Relaxed structures from a DFT study of these cases:
- the reaction Zr(OCH3)* + F* + CH3OH(g) → Zr(OCH3)2* + HF(g) at a top Zr atom (originally bonded to already come out onto the surface, 6.4 Å from its site, and has 6 F) on fluorinated monoclinic ZrO2(-111), with 18.0 F per nm²
- the reaction Zr(OCH3)2* + 2 F* → Zr vacancy + ZrF2(OCH3)2(g) at a top Zr atom (originally bonded to already come out onto the surface, 6.4 Å from its site, and has 6 F) on fluorinated monoclinic ZrO2(-111), with 18.0 F per nm²
- the reaction Zr* + 4 F* → Zr vacancy + ZrF4(g) at a top Zr atom (originally bonded to already come out onto the surface, 6.4 Å from its site, and has 6 F) on fluorinated monoclinic ZrO2(-111), with 18.0 F per nm²
- the reaction Zr* + 4 F* + 2 CH3OH(g) → Zr vacancy + ZrF2(OCH3)2(g) + 2 HF(g) at a top Zr atom (originally bonded to already come out onto the surface, 6.4 Å from its site, and has 6 F) on fluorinated monoclinic ZrO2(-111), with 18.0 F per nm²
- the reaction Zr(OCH3)* + F* + Si(CH3)3(OCH3)(g) → Zr(OCH3)2* + SiF(CH3)3(g) at a top Zr atom (originally bonded to already come out onto the surface, 6.4 Å from its site, and has 6 F) on fluorinated monoclinic ZrO2(-111), with 18.0 F per nm²
- the reaction Zr* + 4 F* + 2 Si(CH3)3(OCH3)(g) → Zr vacancy + ZrF2(OCH3)2(g) + 2 SiF(CH3)3(g) at a top Zr atom (originally bonded to already come out onto the surface, 6.4 Å from its site, and has 6 F) on fluorinated monoclinic ZrO2(-111), with 18.0 F per nm²
- a top Zr atom (originally bonded to already come out onto the surface, 6.4 Å from its site, and has 6 F) carrying 1 OCH3 (the surface has 1 F fewer) on fluorinated monoclinic ZrO2(-111), with 18.0 F per nm²
- a top Zr atom (originally bonded to already come out onto the surface, 6.4 Å from its site, and has 6 F) carrying 2 OCH3 (the surface has 2 F fewer) on fluorinated monoclinic ZrO2(-111), with 18.0 F per nm²

They can include metastable forms and reference structures, such as a clean host or a free molecule. Learned potentials proposed many of the starting structures, and made any amorphous part.

A slab (C2F46H6O50Zr36), relaxed in r2SCAN+rVV10 with the first 48 atoms held:
140
Lattice="11.9703 0 0 -4.9808 11.1149 0 0 0 30" pbc="T T F"
F 9.416 1.998 6.005
F 3.769 5.708 6.004
F -1.879 9.416 6
F 6.556 1.361 6.582
F 0.907 5.067 6.582
F 7.224 8.771 6.582
F 2.499 2.951 6.812
F 8.819 6.657 6.812
F 3.168 10.36 6.813
F -0.054 2.424 6.918
F 6.268 6.127 6.92
F 0.618 9.832 6.919
F 1.662 0.015 7.116
F 7.983 3.722 7.116
F 2.332 7.427 7.116
F 10.669 0.321 7.457
F 5.018 4.027 7.457
F -0.633 7.733 7.457
Zr 9.733 2.516 7.792
Zr 4.082 6.221 7.793
Zr -1.568 9.925 7.79
O 4.276 0.652 7.855
O -1.375 4.358 7.854
O 4.945 8.062 7.856
Zr 6.382 0.217 8.083
Zr 0.73 3.923 8.081
Zr 7.05 7.628 8.082
Zr 3.832 2.529 8.253
Zr -1.818 6.235 8.253
Zr 4.502 9.94 8.254
F 8.421 0.907 8.529
F 2.77 4.612 8.528
F -2.88 8.319 8.529
Zr 0.496 0.382 8.725
Zr 6.815 4.087 8.724
Zr 1.165 7.793 8.724
F 1.828 2.098 8.913
F 8.149 5.802 8.914
F 2.499 9.507 8.915
O 5.924 2.207 8.965
O 0.273 5.912 8.964
O 6.593 9.617 8.966
O -0.662 2.122 9.224
O 5.658 5.827 9.225
O 0.008 9.533 9.225
O 8.57 3.279 9.473
O 2.92 6.984 9.473
O -2.73 10.69 9.473
O 3.85 2.975 10.196
O -1.8 6.667 10.198
O 4.519 10.369 10.198
O 6.653 0.246 10.514
O 1.005 3.95 10.517
O 7.33 7.635 10.524
O 0.22 0.285 10.84
O 6.546 3.998 10.842
O 0.896 7.704 10.838
Zr 5.539 2.028 11.134
Zr -0.086 5.726 11.119
Zr 6.232 9.424 11.125
O 4.243 0.459 11.288
Zr -0.283 2.362 11.342
O -1.395 4.166 11.317
O 4.93 7.867 11.311
Zr 0.384 9.777 11.343
Zr 6.043 6.058 11.361
Zr 8.611 3.548 11.532
Zr 2.962 7.256 11.541
Zr -2.695 10.956 11.548
O 9.714 1.734 11.564
O 4.074 5.446 11.58
O -1.574 9.142 11.594
Zr 8.419 0.168 11.736
Zr 2.775 3.876 11.759
Zr -2.884 7.569 11.758
O 1.768 1.914 12.025
O 2.442 9.329 12.039
O 8.112 5.591 12.078
O 7.31 1.965 12.373
O 1.673 5.677 12.376
O -3.977 9.358 12.369
O 4.462 2.92 12.683
O -1.169 6.632 12.666
O 5.152 10.344 12.671
O -0.278 2.602 13.424
O 6.09 6.31 13.434
O 0.454 10.122 13.415
O 3.356 7.533 13.631
O 2.667 0.084 13.652
O 8.967 3.713 13.656
O 8.082 0.003 13.913
O 2.374 3.71 13.915
O -3.239 7.387 13.919
F 0.839 7.571 13.918
F 0.19 0.077 13.957
F 6.432 3.798 14.071
Zr 1.474 1.819 14.165
Zr 7.836 5.466 14.227
Zr 2.194 9.247 14.167
F -0.091 4.997 14.353
F 6.243 8.71 14.364
F 5.562 1.402 14.494
Zr -1.151 7.108 14.592
Zr 5.184 10.804 14.615
Zr 7.681 2.031 14.665
Zr 4.405 3.413 14.667
Zr 1.935 5.739 14.759
Zr -3.671 9.38 14.754
O 4.002 5.335 14.972
O -1.57 8.989 14.984
O 9.719 1.558 15.075
Zr -1.391 3.408 15.149
Zr 4.912 7.131 15.083
Zr -0.732 10.849 15.094
F 3.248 1.857 15.426
F -2.294 5.622 15.42
F 4.003 9.314 15.428
O 0.368 2.262 15.834
F 6.666 5.972 15.8
F 1.04 9.678 15.771
O 8.294 3.664 15.904
F 2.647 7.316 15.89
F 0.181 6.691 16.038
F -2.929 10.864 15.959
F 6.471 10.396 16.09
F 7.368 1.095 16.301
F 5.367 3.211 16.329
F 1.813 4.633 16.309
F 8.113 8.276 16.293
F 4.482 0.166 16.923
F 5.121 7.558 16.915
F -1.165 3.967 16.961
C 0.683 2.042 17.234
H 1.644 1.543 17.313
C 8.058 3.805 17.327
H 7.001 3.986 17.492
H -0.09 1.403 17.66
H 0.707 3.003 17.737
H 8.655 4.637 17.692
H 8.356 2.887 17.832

A slab (C2F46H6O50Zr36), relaxed in r2SCAN+rVV10 with the first 48 atoms held:
140
Lattice="11.9703 0 0 -4.9808 11.1149 0 0 0 30" pbc="T T F"
F 9.416 1.998 6.005
F 3.769 5.708 6.004
F -1.879 9.416 6
F 6.556 1.361 6.582
F 0.907 5.067 6.582
F 7.224 8.771 6.582
F 2.499 2.951 6.812
F 8.819 6.657 6.812
F 3.168 10.36 6.813
F -0.054 2.424 6.918
F 6.268 6.127 6.92
F 0.618 9.832 6.919
F 1.662 0.015 7.116
F 7.983 3.722 7.116
F 2.332 7.427 7.116
F 10.669 0.321 7.457
F 5.018 4.027 7.457
F -0.633 7.733 7.457
Zr 9.733 2.516 7.792
Zr 4.082 6.221 7.793
Zr -1.568 9.925 7.79
O 4.276 0.652 7.855
O -1.375 4.358 7.854
O 4.945 8.062 7.856
Zr 6.382 0.217 8.083
Zr 0.73 3.923 8.081
Zr 7.05 7.628 8.082
Zr 3.832 2.529 8.253
Zr -1.818 6.235 8.253
Zr 4.502 9.94 8.254
F 8.421 0.907 8.529
F 2.77 4.612 8.528
F -2.88 8.319 8.529
Zr 0.496 0.382 8.725
Zr 6.815 4.087 8.724
Zr 1.165 7.793 8.724
F 1.828 2.098 8.913
F 8.149 5.802 8.914
F 2.499 9.507 8.915
O 5.924 2.207 8.965
O 0.273 5.912 8.964
O 6.593 9.617 8.966
O -0.662 2.122 9.224
O 5.658 5.827 9.225
O 0.008 9.533 9.225
O 8.57 3.279 9.473
O 2.92 6.984 9.473
O -2.73 10.69 9.473
O 3.851 2.974 10.195
O -1.8 6.662 10.197
O 4.519 10.373 10.2
O 6.656 0.247 10.519
O 1.008 3.946 10.517
O 7.33 7.641 10.525
O 0.222 0.285 10.842
O 6.546 3.999 10.842
O 0.895 7.702 10.838
Zr 5.545 2.028 11.132
Zr -0.08 5.723 11.117
Zr 6.22 9.432 11.136
O 4.242 0.461 11.286
Zr -0.284 2.359 11.345
O -1.392 4.165 11.321
O 4.925 7.867 11.304
Zr 0.384 9.779 11.34
Zr 6.042 6.062 11.364
Zr 8.61 3.553 11.533
Zr 2.962 7.253 11.542
Zr -2.693 10.958 11.539
O 9.716 1.737 11.564
O 4.079 5.442 11.59
O -1.579 9.141 11.589
Zr 8.429 0.172 11.746
Zr -2.884 7.564 11.747
Zr 2.775 3.871 11.76
O 1.769 1.906 12.033
O 2.443 9.329 12.034
O 8.108 5.595 12.075
O 7.313 1.972 12.373
O 1.676 5.671 12.374
O -3.981 9.359 12.379
O 4.46 2.91 12.68
O -1.16 6.631 12.66
O 5.155 10.342 12.686
O -0.28 2.582 13.428
O 6.107 6.363 13.435
O 0.443 10.12 13.406
O 3.349 7.532 13.636
O 2.653 0.057 13.654
O 8.963 3.733 13.655
O 8.066 0.01 13.916
O 2.372 3.698 13.916
O -3.22 7.385 13.91
F 0.848 7.565 13.92
F 6.424 3.822 14.041
F 0.176 0.051 14.056
Zr 1.464 1.807 14.178
Zr 7.832 5.478 14.232
Zr 2.189 9.252 14.15
F -0.088 4.989 14.347
F 5.559 1.394 14.479
F 6.243 8.766 14.454
Zr -1.133 7.096 14.585
Zr 7.668 2.052 14.667
Zr 4.405 3.406 14.657
Zr -3.621 9.377 14.684
Zr 5.146 10.813 14.667
Zr 1.949 5.728 14.758
O 4.023 5.329 14.946
O -1.545 8.98 14.982
O 9.692 1.59 15.059
Zr 4.91 7.144 15.097
Zr -0.727 10.848 15.099
Zr -1.396 3.416 15.152
F 3.253 1.842 15.422
F -2.292 5.631 15.427
F 3.956 9.301 15.434
O 0.361 2.279 15.838
F 6.662 5.981 15.803
F 1.041 9.679 15.764
O 8.272 3.69 15.9
F 2.678 7.262 15.916
F -2.953 10.858 15.948
F 0.202 6.671 16.032
F 7.366 1.101 16.298
F 5.401 3.189 16.299
F 1.842 4.614 16.305
F 8.084 8.344 16.263
F 6.236 10.538 16.258
F 4.477 0.154 16.929
F 5.117 7.559 16.93
F -1.186 3.963 16.97
C 0.676 2.056 17.239
H 1.623 1.529 17.312
C 8.04 3.833 17.323
H 6.984 4.011 17.495
H -0.111 1.44 17.67
H 0.733 3.018 17.736
H 8.636 4.668 17.684
H 8.346 2.917 17.827

A slab (C2F46H6O50Zr36), relaxed in r2SCAN+rVV10 with the first 48 atoms held:
140
Lattice="11.9703 0 0 -4.9808 11.1149 0 0 0 30" pbc="T T F"
F 9.416 1.998 6.005
F 3.769 5.708 6.004
F -1.879 9.416 6
F 6.556 1.361 6.582
F 0.907 5.067 6.582
F 7.224 8.771 6.582
F 2.499 2.951 6.812
F 8.819 6.657 6.812
F 3.168 10.36 6.813
F -0.054 2.424 6.918
F 6.268 6.127 6.92
F 0.618 9.832 6.919
F 1.662 0.015 7.116
F 7.983 3.722 7.116
F 2.332 7.427 7.116
F 10.669 0.321 7.457
F 5.018 4.027 7.457
F -0.633 7.733 7.457
Zr 9.733 2.516 7.792
Zr 4.082 6.221 7.793
Zr -1.568 9.925 7.79
O 4.276 0.652 7.855
O -1.375 4.358 7.854
O 4.945 8.062 7.856
Zr 6.382 0.217 8.083
Zr 0.73 3.923 8.081
Zr 7.05 7.628 8.082
Zr 3.832 2.529 8.253
Zr -1.818 6.235 8.253
Zr 4.502 9.94 8.254
F 8.421 0.907 8.529
F 2.77 4.612 8.528
F -2.88 8.319 8.529
Zr 0.496 0.382 8.725
Zr 6.815 4.087 8.724
Zr 1.165 7.793 8.724
F 1.828 2.098 8.913
F 8.149 5.802 8.914
F 2.499 9.507 8.915
O 5.924 2.207 8.965
O 0.273 5.912 8.964
O 6.593 9.617 8.966
O -0.662 2.122 9.224
O 5.658 5.827 9.225
O 0.008 9.533 9.225
O 8.57 3.279 9.473
O 2.92 6.984 9.473
O -2.73 10.69 9.473
O 3.854 2.965 10.195
O -1.799 6.668 10.196
O 4.516 10.375 10.202
O 6.66 0.246 10.53
O 1.008 3.938 10.508
O 7.324 7.655 10.521
O 0.225 0.288 10.842
O 6.546 3.995 10.843
O 0.89 7.698 10.838
Zr 5.564 2.023 11.124
Zr -0.084 5.718 11.118
Zr 6.205 9.441 11.143
O 4.25 0.461 11.307
Zr -0.285 2.356 11.342
O -1.388 4.161 11.297
O 4.916 7.871 11.309
Zr 0.384 9.77 11.341
Zr 6.041 6.071 11.363
Zr 8.612 3.556 11.547
Zr 2.958 7.243 11.54
Zr -2.689 10.96 11.53
O 9.716 1.744 11.558
O 4.081 5.437 11.592
O -1.589 9.139 11.573
Zr 2.767 3.871 11.747
Zr -2.885 7.564 11.735
Zr 8.435 0.178 11.768
O 1.781 1.904 12.04
O 8.094 5.619 12.045
O 2.446 9.311 12.037
O 7.324 1.973 12.394
O 1.672 5.657 12.355
O -3.991 9.369 12.384
O 4.465 2.921 12.667
O -1.178 6.605 12.67
O 5.157 10.364 12.697
O -0.268 2.569 13.427
O 6.115 6.412 13.431
O 0.399 10.018 13.406
O 9.037 3.85 13.63
O 2.636 0.023 13.656
O 3.327 7.474 13.652
O 2.4 3.702 13.912
F 6.461 3.851 13.933
O -3.22 7.393 13.913
F 0.853 7.501 13.944
O 3.036 11.096 13.909
Zr 2.166 9.215 14.141
F 0.152 0.06 14.164
Zr 1.474 1.81 14.184
Zr 7.864 5.5 14.205
F 5.521 1.272 14.334
F -0.058 4.975 14.365
F 6.221 8.822 14.489
Zr 4.46 3.39 14.601
Zr -1.146 7.038 14.612
Zr -3.606 9.395 14.631
Zr 5.082 10.838 14.701
Zr 7.54 2.001 14.755
Zr 1.987 5.712 14.765
O 9.601 1.64 14.958
O 4.083 5.285 14.983
O -1.566 8.934 15.042
Zr -1.411 3.422 15.133
Zr 4.932 7.139 15.101
Zr -0.742 10.794 15.117
F 3.304 1.858 15.406
F 3.924 9.268 15.416
O -2.306 5.582 15.59
O 0.395 2.346 15.831
F 6.689 5.952 15.795
F 1.015 9.621 15.764
F 8.158 3.611 15.857
F -2.926 10.881 15.941
F 2.737 7.199 15.96
F 5.747 2.94 16.058
F 0.222 6.657 16.061
F 7.391 0.866 16.275
F 1.865 4.615 16.325
F 7.958 8.507 16.273
F 6.01 10.683 16.38
F 4.516 0.176 16.921
F 5.182 7.576 16.923
F -1.483 3.519 17.041
C -2.527 5.946 17.012
H -2.921 6.96 17.048
C 0.73 2.105 17.225
H 1.73 1.682 17.283
H 8.718 5.25 17.419
H -1.578 5.854 17.529
H 0.008 1.401 17.631
H 0.691 3.049 17.758

A slab (C2F46H6O50Zr36), relaxed in r2SCAN+rVV10 with the first 48 atoms held:
140
Lattice="11.9703 0 0 -4.9808 11.1149 0 0 0 30" pbc="T T F"
F 9.416 1.998 6.005
F 3.769 5.708 6.004
F -1.879 9.416 6
F 6.556 1.361 6.582
F 0.907 5.067 6.582
F 7.224 8.771 6.582
F 2.499 2.951 6.812
F 8.819 6.657 6.812
F 3.168 10.36 6.813
F -0.054 2.424 6.918
F 6.268 6.127 6.92
F 0.618 9.832 6.919
F 1.662 0.015 7.116
F 7.983 3.722 7.116
F 2.332 7.427 7.116
F 10.669 0.321 7.457
F 5.018 4.027 7.457
F -0.633 7.733 7.457
Zr 9.733 2.516 7.792
Zr 4.082 6.221 7.793
Zr -1.568 9.925 7.79
O 4.276 0.652 7.855
O -1.375 4.358 7.854
O 4.945 8.062 7.856
Zr 6.382 0.217 8.083
Zr 0.73 3.923 8.081
Zr 7.05 7.628 8.082
Zr 3.832 2.529 8.253
Zr -1.818 6.235 8.253
Zr 4.502 9.94 8.254
F 8.421 0.907 8.529
F 2.77 4.612 8.528
F -2.88 8.319 8.529
Zr 0.496 0.382 8.725
Zr 6.815 4.087 8.724
Zr 1.165 7.793 8.724
F 1.828 2.098 8.913
F 8.149 5.802 8.914
F 2.499 9.507 8.915
O 5.924 2.207 8.965
O 0.273 5.912 8.964
O 6.593 9.617 8.966
O -0.662 2.122 9.224
O 5.658 5.827 9.225
O 0.008 9.533 9.225
O 8.57 3.279 9.473
O 2.92 6.984 9.473
O -2.73 10.69 9.473
O 3.852 2.976 10.195
O -1.802 6.666 10.2
O 4.52 10.367 10.199
O 6.656 0.245 10.515
O 1.008 3.953 10.521
O 7.33 7.637 10.524
O 0.222 0.284 10.841
O 6.546 3.998 10.844
O 0.897 7.704 10.839
Zr 5.541 2.027 11.136
Zr -0.088 5.728 11.121
Zr 6.234 9.425 11.127
O 4.244 0.457 11.287
Zr -0.287 2.364 11.34
O -1.398 4.169 11.314
O 4.932 7.868 11.319
Zr 0.384 9.778 11.343
Zr 6.046 6.059 11.362
Zr 8.609 3.551 11.534
Zr 2.963 7.258 11.541
Zr -2.692 10.942 11.541
O 9.713 1.735 11.561
O 4.075 5.447 11.576
O -1.573 9.138 11.588
Zr 8.422 0.171 11.736
Zr 2.783 3.883 11.752
Zr -2.887 7.568 11.766
O 1.778 1.907 12.017
O 2.443 9.329 12.039
O 8.111 5.595 12.078
O 7.31 1.963 12.372
O 1.677 5.681 12.38
O -3.977 9.356 12.372
O 4.461 2.911 12.685
O -1.167 6.638 12.67
O 5.156 10.345 12.675
O -0.267 2.604 13.403
O 6.085 6.3 13.435
O 0.448 10.121 13.415
O 2.668 0.083 13.648
O 3.347 7.533 13.64
O 8.951 3.715 13.658
O 8.085 0.001 13.912
O 2.374 3.701 13.903
O -3.243 7.383 13.927
F 0.838 7.567 13.938
F 0.193 0.086 13.971
Zr 1.501 1.814 14.113
F 6.428 3.788 14.082
Zr 7.832 5.461 14.231
Zr 2.191 9.254 14.162
F -0.088 4.995 14.344
F 6.239 8.692 14.359
F 5.57 1.399 14.509
Zr -1.156 7.106 14.598
Zr 5.187 10.792 14.621
Zr 7.701 2.03 14.662
Zr 4.409 3.401 14.675
Zr 1.934 5.731 14.752
Zr -3.682 9.378 14.792
O 3.998 5.321 14.967
O -1.574 8.987 14.993
O 9.744 1.548 15.06
Zr 4.906 7.121 15.087
Zr -0.736 10.847 15.106
Zr -1.373 3.413 15.173
F 3.24 1.849 15.421
F -2.293 5.616 15.427
F 3.993 9.31 15.435
F 0.385 2.195 15.764
F 6.657 5.961 15.804
F 1.039 9.668 15.771
O 8.289 3.66 15.908
F 2.663 7.27 15.915
F -2.917 10.861 15.974
F 0.173 6.674 16.051
F 6.503 10.353 16.077
F 7.389 1.099 16.302
F 5.345 3.215 16.35
F 1.785 4.584 16.277
F 8.128 8.246 16.312
F 4.505 0.17 16.926
F 5.132 7.565 16.914
O -1.09 3.842 16.991
C 8.053 3.8 17.327
H 6.991 3.933 17.5
H 8.612 4.665 17.68
H 8.401 2.902 17.838
H 0.424 3.064 18.151
C -0.367 3.814 18.199
H 0.08 4.794 18.371
H -1.052 3.576 19.016

A slab (C2F46H6O50Zr36), relaxed in r2SCAN+rVV10 with the first 48 atoms held:
140
Lattice="11.9703 0 0 -4.9808 11.1149 0 0 0 30" pbc="T T F"
F 9.416 1.998 6.005
F 3.769 5.708 6.004
F -1.879 9.416 6
F 6.556 1.361 6.582
F 0.907 5.067 6.582
F 7.224 8.771 6.582
F 2.499 2.951 6.812
F 8.819 6.657 6.812
F 3.168 10.36 6.813
F -0.054 2.424 6.918
F 6.268 6.127 6.92
F 0.618 9.832 6.919
F 1.662 0.015 7.116
F 7.983 3.722 7.116
F 2.332 7.427 7.116
F 10.669 0.321 7.457
F 5.018 4.027 7.457
F -0.633 7.733 7.457
Zr 9.733 2.516 7.792
Zr 4.082 6.221 7.793
Zr -1.568 9.925 7.79
O 4.276 0.652 7.855
O -1.375 4.358 7.854
O 4.945 8.062 7.856
Zr 6.382 0.217 8.083
Zr 0.73 3.923 8.081
Zr 7.05 7.628 8.082
Zr 3.832 2.529 8.253
Zr -1.818 6.235 8.253
Zr 4.502 9.94 8.254
F 8.421 0.907 8.529
F 2.77 4.612 8.528
F -2.88 8.319 8.529
Zr 0.496 0.382 8.725
Zr 6.815 4.087 8.724
Zr 1.165 7.793 8.724
F 1.828 2.098 8.913
F 8.149 5.802 8.914
F 2.499 9.507 8.915
O 5.924 2.207 8.965
O 0.273 5.912 8.964
O 6.593 9.617 8.966
O -0.662 2.122 9.224
O 5.658 5.827 9.225
O 0.008 9.533 9.225
O 8.57 3.279 9.473
O 2.92 6.984 9.473
O -2.73 10.69 9.473
O 3.838 2.946 10.202
O -1.811 6.654 10.203
O 4.529 10.415 10.188
O 6.663 0.237 10.539
O 1.009 3.931 10.519
O 7.328 7.636 10.545
O 0.231 0.311 10.82
O 6.549 4.005 10.815
O 0.894 7.7 10.841
Zr 5.57 2.02 11.127
Zr -0.103 5.742 11.146
Zr 6.199 9.44 11.148
O 4.256 0.461 11.306
Zr -0.275 2.354 11.28
O -1.387 4.152 11.302
O 4.907 7.863 11.258
Zr 6.036 6.072 11.365
Zr 0.387 9.77 11.351
Zr 8.602 3.56 11.491
Zr 2.96 7.247 11.532
Zr -2.69 10.97 11.534
O 9.776 1.771 11.637
O 4.072 5.432 11.607
O -1.59 9.147 11.56
Zr 8.447 0.174 11.78
Zr 2.77 3.854 11.787
Zr -2.874 7.574 11.773
O 2.466 9.315 12.04
O 1.708 1.913 12.145
O 8.089 5.586 12.081
O 7.391 2.005 12.32
O -3.982 9.4 12.342
O 1.653 5.655 12.374
O 4.496 2.917 12.653
O -1.164 6.624 12.696
O 5.13 10.309 12.666
O 6.077 6.477 13.429
O 0.421 9.968 13.411
F -0.222 2.786 13.479
O 2.735 0.024 13.628
F 9.296 4.061 13.645
O 3.323 7.45 13.629
O 8.046 0.023 13.915
O 2.458 3.73 13.932
O -3.249 7.464 13.919
O 6.638 3.829 14.041
O 0.173 0.194 14.144
F 0.845 7.471 14.092
Zr 7.725 5.542 14.217
Zr 2.202 9.212 14.151
F 5.61 1.231 14.292
Zr 1.55 1.696 14.3
F 6.241 8.855 14.522
Zr 4.666 3.473 14.574
F -0.111 5.047 14.556
Zr -3.637 9.538 14.591
Zr 2.068 5.697 14.678
Zr -1.218 7.107 14.694
Zr 5.212 10.957 14.674
O 9.678 1.795 14.815
Zr 7.541 1.97 14.839
O 4.132 5.332 15.05
O -1.605 9.029 15.08
Zr -0.685 10.815 15.128
Zr 4.898 7.241 15.165
F 3.453 1.895 15.325
F 3.995 9.303 15.341
Zr -1.402 3.523 15.438
O -2.413 5.633 15.66
F 6.688 6.154 15.84
F 1.09 9.726 15.773
F 2.039 0.029 15.877
O 0.412 2.483 15.89
F 8.376 3.537 15.921
F 2.696 7.29 15.902
F 5.809 2.815 16.121
F 1.76 4.825 16.347
F -0.119 6.927 16.297
F 7.957 8.775 16.309
F 7.548 0.862 16.382
F 5.837 10.82 16.483
F 4.488 0.164 16.954
H 8.815 7.034 17.041
F 5.068 7.608 17.008
C 9.247 6.035 17.057
H 1.898 1.938 17.254
C 0.85 2.227 17.264
F -1.43 3.633 17.32
H 8.529 5.324 17.452
H -1.799 6.01 17.623
H 0.248 1.416 17.667
H 0.729 3.138 17.838

A slab (C2F46H6O50Zr36), relaxed in r2SCAN+rVV10 with the first 48 atoms held:
140
Lattice="11.9703 0 0 -4.9808 11.1149 0 0 0 30" pbc="T T F"
F 9.416 1.998 6.005
F 3.769 5.708 6.004
F -1.879 9.416 6
F 6.556 1.361 6.582
F 0.907 5.067 6.582
F 7.224 8.771 6.582
F 2.499 2.951 6.812
F 8.819 6.657 6.812
F 3.168 10.36 6.813
F -0.054 2.424 6.918
F 6.268 6.127 6.92
F 0.618 9.832 6.919
F 1.662 0.015 7.116
F 7.983 3.722 7.116
F 2.332 7.427 7.116
F 10.669 0.321 7.457
F 5.018 4.027 7.457
F -0.633 7.733 7.457
Zr 9.733 2.516 7.792
Zr 4.082 6.221 7.793
Zr -1.568 9.925 7.79
O 4.276 0.652 7.855
O -1.375 4.358 7.854
O 4.945 8.062 7.856
Zr 6.382 0.217 8.083
Zr 0.73 3.923 8.081
Zr 7.05 7.628 8.082
Zr 3.832 2.529 8.253
Zr -1.818 6.235 8.253
Zr 4.502 9.94 8.254
F 8.421 0.907 8.529
F 2.77 4.612 8.528
F -2.88 8.319 8.529
Zr 0.496 0.382 8.725
Zr 6.815 4.087 8.724
Zr 1.165 7.793 8.724
F 1.828 2.098 8.913
F 8.149 5.802 8.914
F 2.499 9.507 8.915
O 5.924 2.207 8.965
O 0.273 5.912 8.964
O 6.593 9.617 8.966
O -0.662 2.122 9.224
O 5.658 5.827 9.225
O 0.008 9.533 9.225
O 8.57 3.279 9.473
O 2.92 6.984 9.473
O -2.73 10.69 9.473
O 3.838 2.946 10.202
O -1.811 6.655 10.203
O 4.529 10.415 10.188
O 6.662 0.237 10.538
O 1.009 3.931 10.519
O 7.328 7.636 10.545
O 0.231 0.311 10.82
O 6.549 4.005 10.816
O 0.894 7.7 10.841
Zr 5.57 2.02 11.127
Zr -0.103 5.741 11.145
Zr 6.2 9.44 11.147
O 4.256 0.461 11.307
Zr -0.275 2.354 11.28
O -1.387 4.152 11.301
O 4.907 7.864 11.258
Zr 6.037 6.072 11.365
Zr 0.388 9.77 11.352
Zr 8.603 3.559 11.491
Zr 2.96 7.247 11.532
Zr -2.69 10.97 11.534
O 9.776 1.771 11.637
O 4.073 5.432 11.608
O -1.59 9.147 11.56
Zr 8.447 0.173 11.78
Zr 2.771 3.855 11.787
Zr -2.873 7.574 11.774
O 2.466 9.315 12.04
O 1.708 1.913 12.145
O 8.089 5.586 12.081
O 7.39 2.004 12.321
O -3.982 9.4 12.342
O 1.653 5.654 12.374
O 4.495 2.917 12.653
O -1.164 6.624 12.697
O 5.13 10.31 12.665
O 6.078 6.477 13.429
O 0.422 9.968 13.411
F -0.222 2.789 13.479
O 2.735 0.025 13.628
F 9.298 4.063 13.643
O 3.323 7.449 13.628
O 8.046 0.023 13.916
O 2.459 3.731 13.932
O -3.249 7.465 13.92
O 6.636 3.83 14.038
O 0.172 0.196 14.143
F 0.844 7.472 14.094
Zr 7.726 5.541 14.217
Zr 2.202 9.21 14.153
F 5.61 1.231 14.292
Zr 1.55 1.697 14.3
F 6.242 8.856 14.523
Zr 4.666 3.475 14.573
F -0.11 5.05 14.56
Zr -3.637 9.54 14.592
Zr 2.069 5.698 14.677
Zr -1.219 7.108 14.695
Zr 5.211 10.958 14.673
O 9.677 1.796 14.813
Zr 7.54 1.971 14.837
O 4.133 5.333 15.051
O -1.605 9.031 15.079
Zr -0.685 10.816 15.128
Zr 4.899 7.242 15.165
F 3.453 1.896 15.324
F 3.997 9.303 15.34
Zr -1.403 3.523 15.437
O -2.413 5.634 15.661
F 6.689 6.155 15.839
F 1.091 9.729 15.774
F 2.036 0.033 15.877
O 0.412 2.487 15.89
F 8.374 3.541 15.916
F 2.694 7.294 15.9
F 5.808 2.816 16.12
F 1.763 4.828 16.347
F -0.125 6.935 16.302
F 7.959 8.777 16.309
F 7.549 0.866 16.382
F 5.837 10.821 16.483
F 4.485 0.162 16.955
H 8.812 7.03 17.043
F 5.067 7.606 17.008
C 9.247 6.033 17.059
H 1.909 1.97 17.253
C 0.853 2.23 17.262
F -1.436 3.628 17.319
H 8.531 5.319 17.453
H -1.799 6.012 17.624
H 0.272 1.399 17.656
H 0.707 3.131 17.844
